Relaxed crystal structures

NaMo2O4 (C2/c), relaxed in r2SCAN+U:
{"group": "C2/c", "cell": {"a": 8.914, "b": 8.947, "c": 6.419, "beta": 133.92}, "sites": [["Mo", "4a", 0, 0, 0], ["Mo", "4d", 0.25, 0.25, 0.5], ["Na", "4e", 0, 0.6229, 0.25], ["O", "8f", 0.7818, 0.0252, 0.041], ["O", "8f", 0.9982, 0.2391, 0.0428]]}

SnMoO4 (I41md), relaxed in r2SCAN+U:
{"group": "I4_1md", "cell": {"a": 6.656, "c": 6.418}, "sites": [["Mo", "4a", 0, 0, 0], ["Sn", "4a", 0, 0, 0.4994], ["O", "8b", 0, 0.301, 1.0007], ["O", "8b", 0, 0.3062, 0.4994]]}
